Relaxed structures from a DFT study of the reaction GeH3* + H* → GeH2* + H2(g) (elimination from an adsorbed fragment; the group's H leaves with the other site's H) at two neighbouring atoms of a step's edge (Si-GeH3 and Si-H) on otherwise H-covered Si(001)-2×1 with unrebonded SB steps

They can include metastable forms and reference structures, such as a clean host or a free molecule. Learned potentials proposed many of the starting structures, and made any amorphous part.

A slab (GeH102Si204), relaxed in r2SCAN+rVV10 with the first 128 atoms held:
307
Lattice="15.3748 0 0 0 30.7495 0 0 0 27.5" pbc="T T F"
H 1.922 0.789 6
H 5.766 0.789 6
H 9.609 0.789 6
H 13.453 0.789 6
H 1.922 3.055 6
H 5.766 3.055 6
H 9.609 3.055 6
H 13.453 3.055 6
H 1.922 4.633 6
H 5.766 4.633 6
H 9.609 4.633 6
H 13.453 4.633 6
H 1.922 6.899 6
H 5.766 6.899 6
H 9.609 6.899 6
H 13.453 6.899 6
H 1.922 8.476 6
H 5.766 8.476 6
H 9.609 8.476 6
H 13.453 8.476 6
H 1.922 10.742 6
H 5.766 10.742 6
H 9.609 10.742 6
H 13.453 10.742 6
H 1.922 12.32 6
H 5.766 12.32 6
H 9.609 12.32 6
H 13.453 12.32 6
H 1.922 14.586 6
H 5.766 14.586 6
H 9.609 14.586 6
H 13.453 14.586 6
H 1.922 16.164 6
H 5.766 16.164 6
H 9.609 16.164 6
H 13.453 16.164 6
H 1.922 18.43 6
H 5.766 18.43 6
H 9.609 18.43 6
H 13.453 18.43 6
H 1.922 20.007 6
H 5.766 20.007 6
H 9.609 20.007 6
H 13.453 20.007 6
H 1.922 22.273 6
H 5.766 22.273 6
H 9.609 22.273 6
H 13.453 22.273 6
H 1.922 23.851 6
H 5.766 23.851 6
H 9.609 23.851 6
H 13.453 23.851 6
H 1.922 26.117 6
H 5.766 26.117 6
H 9.609 26.117 6
H 13.453 26.117 6
H 1.922 27.695 6
H 5.766 27.695 6
H 9.609 27.695 6
H 13.453 27.695 6
H 1.922 29.961 6
H 5.766 29.961 6
H 9.609 29.961 6
H 13.453 29.961 6
Si 1.922 1.922 6.968
Si 5.766 1.922 6.968
Si 9.609 1.922 6.968
Si 13.453 1.922 6.968
Si 1.922 5.766 6.968
Si 5.766 5.766 6.968
Si 9.609 5.766 6.968
Si 13.453 5.766 6.968
Si 1.922 9.609 6.968
Si 5.766 9.609 6.968
Si 9.609 9.609 6.968
Si 13.453 9.609 6.968
Si 1.922 13.453 6.968
Si 5.766 13.453 6.968
Si 9.609 13.453 6.968
Si 13.453 13.453 6.968
Si 1.922 17.297 6.968
Si 5.766 17.297 6.968
Si 9.609 17.297 6.968
Si 13.453 17.297 6.968
Si 1.922 21.14 6.968
Si 5.766 21.14 6.968
Si 9.609 21.14 6.968
Si 13.453 21.14 6.968
Si 1.922 24.984 6.968
Si 5.766 24.984 6.968
Si 9.609 24.984 6.968
Si 13.453 24.984 6.968
Si 1.922 28.828 6.968
Si 5.766 28.828 6.968
Si 9.609 28.828 6.968
Si 13.453 28.828 6.968
Si 0 1.922 8.327
Si 3.844 1.922 8.327
Si 7.687 1.922 8.327
Si 11.531 1.922 8.327
Si 0 5.766 8.327
Si 3.844 5.766 8.327
Si 7.687 5.766 8.327
Si 11.531 5.766 8.327
Si 0 9.609 8.327
Si 3.844 9.609 8.327
Si 7.687 9.609 8.327
Si 11.531 9.609 8.327
Si 0 13.453 8.327
Si 3.844 13.453 8.327
Si 7.687 13.453 8.327
Si 11.531 13.453 8.327
Si 0 17.297 8.327
Si 3.844 17.297 8.327
Si 7.687 17.297 8.327
Si 11.531 17.297 8.327
Si 0 21.14 8.327
Si 3.844 21.14 8.327
Si 7.687 21.14 8.327
Si 11.531 21.14 8.327
Si 0 24.984 8.327
Si 3.844 24.984 8.327
Si 7.687 24.984 8.327
Si 11.531 24.984 8.327
Si 0 28.828 8.327
Si 3.844 28.828 8.327
Si 7.687 28.828 8.327
Si 11.531 28.828 8.327
Si 0 0.002 9.624
Si 3.843 0.001 9.624
Si 7.688 0.001 9.624
Si 11.531 0.001 9.624
Si 0.001 7.686 9.625
Si 3.842 7.685 9.623
Si 7.688 7.685 9.624
Si 11.534 7.685 9.622
Si 0.001 3.843 9.745
Si 3.839 3.841 9.74
Si 7.688 3.842 9.742
Si 11.535 3.841 9.74
Si 3.865 11.513 9.721
Si 7.671 11.513 9.72
Si 11.542 11.514 9.722
Si 15.356 11.513 9.717
Si 3.863 15.372 9.687
Si 7.668 15.37 9.691
Si 11.543 15.369 9.693
Si 15.352 15.372 9.687
Si 3.876 19.22 9.68
Si 7.653 19.22 9.68
Si 11.569 19.221 9.678
Si 15.342 19.219 9.681
Si 3.864 23.066 9.686
Si 7.668 23.066 9.686
Si 11.553 23.066 9.685
Si 15.356 23.066 9.686
Si 3.861 26.924 9.714
Si 7.67 26.924 9.713
Si 11.549 26.924 9.713
Si 15.358 26.924 9.714
Si 1.922 0.02 10.932
Si 5.765 0.003 10.932
Si 9.61 0.017 10.931
Si 13.453 0.006 10.932
Si 1.922 7.666 10.933
Si 5.763 7.676 10.93
Si 9.613 7.657 10.926
Si 13.454 7.681 10.933
Si 9.614 19.227 10.943
Si 1.921 15.328 10.994
Si 9.602 15.314 11.015
Si 1.922 19.22 10.953
Si 1.923 23.11 10.994
Si 9.611 23.113 10.991
Si 9.61 26.996 11.049
Si 5.76 3.831 11.139
Si 9.616 3.83 11.141
Si 13.454 3.842 11.15
Si 1.923 11.443 11.055
Si 9.603 11.439 11.07
Si 13.45 11.519 11.145
Si 5.765 15.387 11.102
Si 13.449 15.388 11.101
Si 5.763 19.226 11.12
Si 13.455 19.223 11.123
Si 5.765 23.056 11.098
Si 13.455 23.055 11.098
Si 5.765 26.92 11.139
Si 13.454 26.921 11.139
Si 1.922 26.994 11.052
Si 1.921 3.842 11.152
Si 5.772 11.516 11.156
Si 1.919 13.384 12.335
Si 1.923 17.288 12.268
Si 9.616 17.299 12.255
Si 1.923 21.152 12.268
Si 9.611 21.157 12.264
Si 1.923 25.055 12.334
Si 9.611 25.059 12.33
Si 1.922 1.83 12.416
Si 5.765 1.822 12.409
Si 9.611 1.827 12.414
Si 13.454 1.825 12.411
Si 5.754 5.843 12.392
Si 9.622 5.836 12.397
Si 1.921 5.854 12.415
Si 13.455 5.86 12.41
Si 1.924 9.486 12.402
Si 5.769 9.489 12.417
Si 9.609 9.469 12.403
Si 13.452 9.501 12.411
Si 9.595 13.366 12.379
Si 1.922 28.949 12.399
Si 5.766 28.934 12.408
Si 9.61 28.948 12.4
Si 13.453 28.935 12.407
Si 5.767 13.488 12.511
Si 13.447 13.485 12.501
Si 5.762 17.306 12.514
Si 13.455 17.301 12.519
Si 5.766 21.149 12.52
Si 13.455 21.147 12.52
Si 5.766 24.96 12.495
Si 13.455 24.959 12.494
Si 0 1.21 13.629
Si 3.844 1.209 13.628
Si 7.687 1.211 13.626
Si 11.533 1.209 13.628
Si 7.688 6.415 13.593
Si 0 6.475 13.628
Si 3.846 6.468 13.626
Si 11.532 6.467 13.626
Si 7.691 8.808 13.601
Si 0.001 8.887 13.625
Si 3.845 8.88 13.629
Si 11.531 8.878 13.628
Si 0.001 29.548 13.624
Si 3.843 29.547 13.624
Si 7.688 29.548 13.623
Si 11.531 29.547 13.624
Si 7.801 17.366 13.734
Si 0.068 13.484 13.77
Si 3.768 13.483 13.773
Si 7.742 13.536 13.817
Si 11.461 13.491 13.79
Si 0.112 17.302 13.76
Si 3.734 17.302 13.761
Si 11.423 17.317 13.754
Si 0.112 21.143 13.761
Si 3.734 21.143 13.761
Si 7.8 21.171 13.757
Si 11.422 21.152 13.758
Si 0.072 24.96 13.768
Si 3.774 24.96 13.768
Si 7.76 24.978 13.765
Si 11.462 24.966 13.765
H 0.085 12.268 14.643
H 3.748 12.266 14.645
H 0.089 26.177 14.639
H 3.756 26.177 14.639
H 7.777 26.205 14.622
H 11.445 26.186 14.632
H 11.466 12.287 14.68
H 3.848 1.738 15.024
H 7.685 1.74 15.022
H 11.534 1.738 15.024
H 15.372 1.739 15.025
H 3.852 5.934 15.021
H 7.685 5.899 14.994
H 11.53 5.932 15.021
H 15.372 5.945 15.024
H 7.709 9.225 15.026
H 0.008 9.415 15.021
H 3.837 9.407 15.025
H 11.52 9.407 15.024
Si 0.715 15.392 14.997
Si 3.126 15.393 14.998
Si 10.812 15.416 14.993
Si 8.402 15.479 14.965
Si 0.719 19.222 14.979
Si 3.126 19.222 14.979
Si 10.815 19.235 14.976
Si 8.409 19.261 14.975
Si 0.717 23.053 14.996
Si 3.128 23.053 14.996
Si 8.406 23.076 14.995
Si 10.817 23.062 14.994
H 0.008 29.018 15.019
H 3.835 29.017 15.019
H 7.695 29.021 15.019
H 11.524 29.018 15.019
H 6.411 11.143 15.628
Ge 7.642 12.043 15.678
H 8.898 11.188 15.818
H 0.178 15.411 16.389
H 3.663 15.41 16.391
H 11.336 15.442 16.39
H 7.861 15.495 16.355
H 0.182 19.221 16.372
H 3.663 19.222 16.372
H 7.864 19.238 16.365
H 11.353 19.231 16.369
H 0.181 23.033 16.388
H 3.664 23.034 16.389
H 7.868 23.047 16.387
H 11.354 23.042 16.386
H 7.528 12.915 16.928

A slab (GeH100Si204), relaxed in r2SCAN+rVV10 with the first 128 atoms held:
305
Lattice="15.3748 0 0 0 30.7495 0 0 0 27.5" pbc="T T F"
H 1.922 0.789 6
H 5.766 0.789 6
H 9.609 0.789 6
H 13.453 0.789 6
H 1.922 3.055 6
H 5.766 3.055 6
H 9.609 3.055 6
H 13.453 3.055 6
H 1.922 4.633 6
H 5.766 4.633 6
H 9.609 4.633 6
H 13.453 4.633 6
H 1.922 6.899 6
H 5.766 6.899 6
H 9.609 6.899 6
H 13.453 6.899 6
H 1.922 8.476 6
H 5.766 8.476 6
H 9.609 8.476 6
H 13.453 8.476 6
H 1.922 10.742 6
H 5.766 10.742 6
H 9.609 10.742 6
H 13.453 10.742 6
H 1.922 12.32 6
H 5.766 12.32 6
H 9.609 12.32 6
H 13.453 12.32 6
H 1.922 14.586 6
H 5.766 14.586 6
H 9.609 14.586 6
H 13.453 14.586 6
H 1.922 16.164 6
H 5.766 16.164 6
H 9.609 16.164 6
H 13.453 16.164 6
H 1.922 18.43 6
H 5.766 18.43 6
H 9.609 18.43 6
H 13.453 18.43 6
H 1.922 20.007 6
H 5.766 20.007 6
H 9.609 20.007 6
H 13.453 20.007 6
H 1.922 22.273 6
H 5.766 22.273 6
H 9.609 22.273 6
H 13.453 22.273 6
H 1.922 23.851 6
H 5.766 23.851 6
H 9.609 23.851 6
H 13.453 23.851 6
H 1.922 26.117 6
H 5.766 26.117 6
H 9.609 26.117 6
H 13.453 26.117 6
H 1.922 27.695 6
H 5.766 27.695 6
H 9.609 27.695 6
H 13.453 27.695 6
H 1.922 29.961 6
H 5.766 29.961 6
H 9.609 29.961 6
H 13.453 29.961 6
Si 1.922 1.922 6.968
Si 5.766 1.922 6.968
Si 9.609 1.922 6.968
Si 13.453 1.922 6.968
Si 1.922 5.766 6.968
Si 5.766 5.766 6.968
Si 9.609 5.766 6.968
Si 13.453 5.766 6.968
Si 1.922 9.609 6.968
Si 5.766 9.609 6.968
Si 9.609 9.609 6.968
Si 13.453 9.609 6.968
Si 1.922 13.453 6.968
Si 5.766 13.453 6.968
Si 9.609 13.453 6.968
Si 13.453 13.453 6.968
Si 1.922 17.297 6.968
Si 5.766 17.297 6.968
Si 9.609 17.297 6.968
Si 13.453 17.297 6.968
Si 1.922 21.14 6.968
Si 5.766 21.14 6.968
Si 9.609 21.14 6.968
Si 13.453 21.14 6.968
Si 1.922 24.984 6.968
Si 5.766 24.984 6.968
Si 9.609 24.984 6.968
Si 13.453 24.984 6.968
Si 1.922 28.828 6.968
Si 5.766 28.828 6.968
Si 9.609 28.828 6.968
Si 13.453 28.828 6.968
Si 0 1.922 8.327
Si 3.844 1.922 8.327
Si 7.687 1.922 8.327
Si 11.531 1.922 8.327
Si 0 5.766 8.327
Si 3.844 5.766 8.327
Si 7.687 5.766 8.327
Si 11.531 5.766 8.327
Si 0 9.609 8.327
Si 3.844 9.609 8.327
Si 7.687 9.609 8.327
Si 11.531 9.609 8.327
Si 0 13.453 8.327
Si 3.844 13.453 8.327
Si 7.687 13.453 8.327
Si 11.531 13.453 8.327
Si 0 17.297 8.327
Si 3.844 17.297 8.327
Si 7.687 17.297 8.327
Si 11.531 17.297 8.327
Si 0 21.14 8.327
Si 3.844 21.14 8.327
Si 7.687 21.14 8.327
Si 11.531 21.14 8.327
Si 0 24.984 8.327
Si 3.844 24.984 8.327
Si 7.687 24.984 8.327
Si 11.531 24.984 8.327
Si 0 28.828 8.327
Si 3.844 28.828 8.327
Si 7.687 28.828 8.327
Si 11.531 28.828 8.327
Si 0 0.002 9.624
Si 3.844 0.002 9.624
Si 7.688 0.001 9.624
Si 11.531 0.002 9.624
Si 0 7.686 9.625
Si 3.842 7.684 9.624
Si 7.687 7.685 9.625
Si 11.532 7.685 9.624
Si 0 3.844 9.746
Si 3.841 3.842 9.743
Si 7.688 3.843 9.746
Si 11.533 3.842 9.743
Si 3.861 11.514 9.716
Si 7.672 11.515 9.715
Si 11.548 11.515 9.716
Si 15.358 11.514 9.715
Si 3.864 15.372 9.687
Si 7.665 15.372 9.686
Si 11.549 15.369 9.691
Si 15.356 15.372 9.686
Si 3.877 19.219 9.681
Si 7.654 19.218 9.682
Si 11.567 19.219 9.682
Si 15.341 19.218 9.682
Si 3.864 23.066 9.686
Si 7.667 23.066 9.686
Si 11.552 23.066 9.686
Si 15.355 23.066 9.686
Si 3.861 26.924 9.714
Si 7.67 26.924 9.714
Si 11.549 26.924 9.714
Si 15.358 26.924 9.714
Si 1.922 0.021 10.932
Si 5.765 0.005 10.932
Si 9.609 0.019 10.932
Si 13.453 0.007 10.932
Si 1.921 7.667 10.932
Si 5.766 7.674 10.932
Si 9.607 7.659 10.933
Si 13.453 7.68 10.932
Si 1.922 15.328 10.995
Si 9.604 15.323 10.999
Si 1.922 19.219 10.954
Si 9.611 19.22 10.952
Si 1.922 23.11 10.994
Si 9.61 23.111 10.992
Si 5.761 3.837 11.146
Si 9.614 3.837 11.15
Si 1.922 11.443 11.054
Si 9.608 11.442 11.055
Si 5.768 11.519 11.141
Si 13.452 11.516 11.142
Si 5.766 15.387 11.102
Si 13.453 15.386 11.101
Si 5.765 19.222 11.123
Si 13.454 19.218 11.126
Si 5.766 23.053 11.099
Si 13.454 23.052 11.099
Si 5.765 26.92 11.139
Si 13.454 26.92 11.139
Si 1.922 26.994 11.052
Si 9.61 26.995 11.05
Si 1.922 3.844 11.153
Si 13.453 3.844 11.152
Si 1.922 13.383 12.335
Si 1.922 17.287 12.269
Si 9.611 17.288 12.267
Si 1.923 21.151 12.268
Si 9.611 21.154 12.266
Si 1.922 25.055 12.334
Si 9.61 25.056 12.332
Si 1.922 1.831 12.416
Si 5.765 1.823 12.411
Si 9.61 1.828 12.416
Si 13.453 1.826 12.412
Si 9.616 5.846 12.413
Si 1.921 5.856 12.416
Si 5.759 5.851 12.407
Si 13.453 5.863 12.412
Si 1.922 9.487 12.4
Si 5.764 9.5 12.398
Si 9.609 9.484 12.391
Si 13.452 9.501 12.408
Si 9.609 13.373 12.354
Si 1.922 28.949 12.399
Si 5.765 28.934 12.408
Si 9.609 28.948 12.4
Si 13.453 28.935 12.407
Si 5.765 13.482 12.502
Si 13.457 13.475 12.503
Si 5.764 17.3 12.521
Si 13.454 17.294 12.524
Si 5.766 21.146 12.521
Si 13.454 21.144 12.521
Si 5.766 24.958 12.495
Si 13.454 24.957 12.495
Si -0.001 1.21 13.629
Si 3.844 1.209 13.629
Si 7.687 1.21 13.628
Si 11.532 1.209 13.629
Si 7.686 6.448 13.617
Si -0.001 6.477 13.629
Si 3.844 6.476 13.628
Si 11.532 6.48 13.631
Si 7.686 8.846 13.571
Si 0 8.888 13.625
Si 3.845 8.888 13.623
Si 11.528 8.894 13.624
Si 0.001 29.548 13.624
Si 3.843 29.547 13.624
Si 7.688 29.548 13.624
Si 11.531 29.547 13.624
Si 11.462 13.537 13.748
Si 0.075 13.48 13.775
Si 3.772 13.48 13.773
Si 7.755 13.513 13.783
Si 0.112 17.299 13.763
Si 3.733 17.299 13.762
Si 7.798 17.334 13.755
Si 11.421 17.31 13.762
Si 0.112 21.141 13.761
Si 3.734 21.141 13.761
Si 7.8 21.157 13.759
Si 11.422 21.15 13.759
Si 0.072 24.958 13.768
Si 3.773 24.958 13.768
Si 7.759 24.968 13.766
Si 11.461 24.964 13.766
H 0.096 12.263 14.646
H 3.755 12.262 14.643
H 0.088 26.175 14.639
H 3.756 26.175 14.64
H 7.776 26.191 14.63
H 11.445 26.184 14.633
H 3.848 1.737 15.025
H 7.684 1.738 15.024
H 11.534 1.737 15.026
H 15.371 1.738 15.026
H 3.846 5.949 15.025
H 7.683 5.927 15.016
H 15.372 5.949 15.025
H 11.534 5.952 15.027
H 0.007 9.419 15.02
H 3.843 9.419 15.018
H 11.516 9.432 15.017
H 7.679 10.382 14.968
Si 0.718 15.389 15
Si 3.13 15.39 14.999
Si 8.401 15.431 14.982
Si 10.807 15.402 15.006
Si 0.719 19.22 14.98
Si 3.126 19.22 14.98
Si 8.408 19.244 14.98
Si 10.814 19.233 14.98
Si 0.717 23.051 14.996
Si 3.128 23.051 14.996
Si 8.405 23.065 14.996
Si 10.816 23.06 14.995
H 0.008 29.018 15.019
H 3.835 29.017 15.019
H 7.695 29.019 15.019
H 11.524 29.017 15.019
Ge 7.803 11.872 15.498
H 9.133 11.966 16.252
H 0.182 15.409 16.392
H 3.667 15.408 16.392
H 7.856 15.424 16.372
H 11.343 15.43 16.398
H 0.182 19.22 16.373
H 3.663 19.22 16.373
H 7.868 19.233 16.372
H 11.352 19.231 16.372
H 0.18 23.032 16.389
H 3.664 23.032 16.389
H 7.868 23.04 16.388
H 11.353 23.038 16.388
H 6.663 12.116 16.49

A slab (GeH100Si204), relaxed in r2SCAN+rVV10 with the first 128 atoms held:
305
Lattice="15.3748 0 0 0 30.7495 0 0 0 27.5" pbc="T T F"
H 1.922 0.789 6
H 5.766 0.789 6
H 9.609 0.789 6
H 13.453 0.789 6
H 1.922 3.055 6
H 5.766 3.055 6
H 9.609 3.055 6
H 13.453 3.055 6
H 1.922 4.633 6
H 5.766 4.633 6
H 9.609 4.633 6
H 13.453 4.633 6
H 1.922 6.899 6
H 5.766 6.899 6
H 9.609 6.899 6
H 13.453 6.899 6
H 1.922 8.476 6
H 5.766 8.476 6
H 9.609 8.476 6
H 13.453 8.476 6
H 1.922 10.742 6
H 5.766 10.742 6
H 9.609 10.742 6
H 13.453 10.742 6
H 1.922 12.32 6
H 5.766 12.32 6
H 9.609 12.32 6
H 13.453 12.32 6
H 1.922 14.586 6
H 5.766 14.586 6
H 9.609 14.586 6
H 13.453 14.586 6
H 1.922 16.164 6
H 5.766 16.164 6
H 9.609 16.164 6
H 13.453 16.164 6
H 1.922 18.43 6
H 5.766 18.43 6
H 9.609 18.43 6
H 13.453 18.43 6
H 1.922 20.007 6
H 5.766 20.007 6
H 9.609 20.007 6
H 13.453 20.007 6
H 1.922 22.273 6
H 5.766 22.273 6
H 9.609 22.273 6
H 13.453 22.273 6
H 1.922 23.851 6
H 5.766 23.851 6
H 9.609 23.851 6
H 13.453 23.851 6
H 1.922 26.117 6
H 5.766 26.117 6
H 9.609 26.117 6
H 13.453 26.117 6
H 1.922 27.695 6
H 5.766 27.695 6
H 9.609 27.695 6
H 13.453 27.695 6
H 1.922 29.961 6
H 5.766 29.961 6
H 9.609 29.961 6
H 13.453 29.961 6
Si 1.922 1.922 6.968
Si 5.766 1.922 6.968
Si 9.609 1.922 6.968
Si 13.453 1.922 6.968
Si 1.922 5.766 6.968
Si 5.766 5.766 6.968
Si 9.609 5.766 6.968
Si 13.453 5.766 6.968
Si 1.922 9.609 6.968
Si 5.766 9.609 6.968
Si 9.609 9.609 6.968
Si 13.453 9.609 6.968
Si 1.922 13.453 6.968
Si 5.766 13.453 6.968
Si 9.609 13.453 6.968
Si 13.453 13.453 6.968
Si 1.922 17.297 6.968
Si 5.766 17.297 6.968
Si 9.609 17.297 6.968
Si 13.453 17.297 6.968
Si 1.922 21.14 6.968
Si 5.766 21.14 6.968
Si 9.609 21.14 6.968
Si 13.453 21.14 6.968
Si 1.922 24.984 6.968
Si 5.766 24.984 6.968
Si 9.609 24.984 6.968
Si 13.453 24.984 6.968
Si 1.922 28.828 6.968
Si 5.766 28.828 6.968
Si 9.609 28.828 6.968
Si 13.453 28.828 6.968
Si 0 1.922 8.327
Si 3.844 1.922 8.327
Si 7.687 1.922 8.327
Si 11.531 1.922 8.327
Si 0 5.766 8.327
Si 3.844 5.766 8.327
Si 7.687 5.766 8.327
Si 11.531 5.766 8.327
Si 0 9.609 8.327
Si 3.844 9.609 8.327
Si 7.687 9.609 8.327
Si 11.531 9.609 8.327
Si 0 13.453 8.327
Si 3.844 13.453 8.327
Si 7.687 13.453 8.327
Si 11.531 13.453 8.327
Si 0 17.297 8.327
Si 3.844 17.297 8.327
Si 7.687 17.297 8.327
Si 11.531 17.297 8.327
Si 0 21.14 8.327
Si 3.844 21.14 8.327
Si 7.687 21.14 8.327
Si 11.531 21.14 8.327
Si 0 24.984 8.327
Si 3.844 24.984 8.327
Si 7.687 24.984 8.327
Si 11.531 24.984 8.327
Si 0 28.828 8.327
Si 3.844 28.828 8.327
Si 7.687 28.828 8.327
Si 11.531 28.828 8.327
Si 0 0.001 9.624
Si 3.844 0.001 9.624
Si 7.688 0.002 9.624
Si 11.531 0.002 9.624
Si 0.003 7.684 9.621
Si 3.841 7.684 9.621
Si 7.688 7.685 9.622
Si 11.531 7.685 9.622
Si 0.002 3.842 9.743
Si 3.842 3.842 9.743
Si 7.687 3.842 9.743
Si 11.531 3.842 9.743
Si 3.864 11.516 9.722
Si 7.676 11.513 9.719
Si 11.542 11.513 9.719
Si 15.355 11.516 9.722
Si 3.879 15.359 9.71
Si 7.64 15.38 9.669
Si 11.578 15.38 9.67
Si 15.339 15.359 9.71
Si 3.875 19.219 9.68
Si 7.652 19.221 9.68
Si 11.566 19.221 9.681
Si 15.343 19.219 9.68
Si 3.863 23.066 9.686
Si 7.667 23.067 9.685
Si 11.552 23.067 9.686
Si 15.356 23.066 9.686
Si 3.86 26.923 9.714
Si 7.67 26.924 9.713
Si 11.549 26.924 9.713
Si 15.358 26.923 9.714
Si 1.922 0.019 10.932
Si 5.765 0.003 10.932
Si 9.609 0.023 10.932
Si 13.453 0.003 10.932
Si 1.922 7.663 10.933
Si 5.763 7.664 10.924
Si 9.609 7.676 10.93
Si 13.456 7.664 10.924
Si 9.609 15.426 10.894
Si 9.609 19.25 10.948
Si 1.922 15.318 11.001
Si 1.922 19.214 10.954
Si 1.922 23.107 10.995
Si 9.609 23.126 10.991
Si 9.609 27.002 11.048
Si 5.763 3.834 11.146
Si 9.609 3.84 11.146
Si 13.455 3.834 11.146
Si 1.922 11.442 11.059
Si 9.609 11.478 11.069
Si 5.762 19.215 11.12
Si 13.456 19.215 11.12
Si 5.764 23.051 11.098
Si 13.454 23.051 11.098
Si 5.765 26.918 11.139
Si 13.454 26.919 11.139
Si 1.922 26.992 11.052
Si 1.922 3.839 11.151
Si 5.775 11.502 11.152
Si 13.444 11.502 11.152
Si 5.79 15.339 11.158
Si 13.428 15.339 11.158
Si 9.609 13.528 12.199
Si 1.922 13.377 12.348
Si 1.922 17.281 12.27
Si 9.609 17.326 12.254
Si 1.922 21.147 12.268
Si 9.609 21.175 12.267
Si 1.922 25.052 12.334
Si 9.609 25.068 12.332
Si 1.922 1.828 12.416
Si 5.765 1.821 12.41
Si 9.609 1.833 12.416
Si 13.454 1.821 12.41
Si 1.922 5.85 12.414
Si 5.761 5.847 12.404
Si 13.457 5.848 12.404
Si 9.609 5.852 12.401
Si 1.922 9.482 12.402
Si 5.762 9.479 12.397
Si 9.609 9.494 12.41
Si 13.457 9.479 12.397
Si 1.922 28.947 12.399
Si 5.766 28.933 12.408
Si 13.453 28.933 12.408
Si 9.609 28.953 12.398
Si 5.762 17.294 12.521
Si 13.456 17.294 12.521
Si 5.764 21.142 12.519
Si 13.454 21.142 12.519
Si 5.764 24.956 12.494
Si 13.454 24.956 12.494
Si 5.825 13.404 12.593
Si 13.393 13.404 12.593
Si 0 1.208 13.629
Si 3.844 1.208 13.629
Si 7.687 1.211 13.628
Si 11.532 1.211 13.628
Si -0.001 6.467 13.626
Si 3.845 6.466 13.626
Si 7.685 6.455 13.616
Si 11.533 6.455 13.616
Si 0 8.877 13.622
Si 3.844 8.877 13.622
Si 7.678 8.86 13.613
Si 11.541 8.86 13.613
Si 0.001 29.546 13.624
Si 3.843 29.546 13.624
Si 7.688 29.549 13.624
Si 11.53 29.549 13.624
Si 7.793 17.349 13.745
Si 11.426 17.349 13.745
Si 0.067 13.456 13.8
Si 3.777 13.456 13.8
Si 7.926 13.486 13.802
Si 11.292 13.486 13.802
Si 0.112 17.292 13.764
Si 3.732 17.292 13.764
Si 0.111 21.136 13.761
Si 3.733 21.136 13.761
Si 7.797 21.168 13.758
Si 11.422 21.168 13.758
Si 0.071 24.955 13.769
Si 3.773 24.955 13.769
Si 7.757 24.976 13.765
Si 11.462 24.976 13.765
H 0.088 26.171 14.641
H 3.756 26.171 14.641
H 7.768 26.2 14.626
H 11.45 26.2 14.626
H 0.136 12.251 14.685
H 3.708 12.251 14.685
H 3.848 1.737 15.025
H 7.683 1.74 15.025
H 11.536 1.74 15.024
H 15.371 1.737 15.025
H 3.848 5.936 15.022
H 7.686 5.929 15.013
H 11.533 5.929 15.013
H 15.371 5.936 15.022
H 3.846 9.408 15.017
H 7.646 9.366 15.016
H 11.573 9.366 15.016
H 15.373 9.409 15.017
H 9.61 10.693 14.973
Si 0.715 15.381 15.003
Si 3.129 15.381 15.003
Si 8.408 15.46 14.969
Si 10.81 15.46 14.969
Si 0.718 19.215 14.98
Si 3.126 19.215 14.98
Si 8.406 19.254 14.974
Si 10.812 19.254 14.974
Si 0.716 23.047 14.995
Si 3.128 23.046 14.995
Si 8.403 23.075 14.996
Si 10.815 23.074 14.996
H 0.008 29.016 15.019
H 3.835 29.016 15.019
H 7.697 29.02 15.019
H 11.521 29.02 15.019
Ge 9.609 12.211 15.083
H 0.186 15.412 16.398
H 3.658 15.412 16.398
H 7.865 15.433 16.36
H 11.353 15.433 16.36
H 0.181 19.216 16.373
H 3.662 19.216 16.373
H 7.867 19.242 16.367
H 11.352 19.242 16.366
H 0.18 23.029 16.388
H 3.663 23.029 16.388
H 7.867 23.052 16.389
H 11.352 23.052 16.389
H 9.609 12.569 16.579
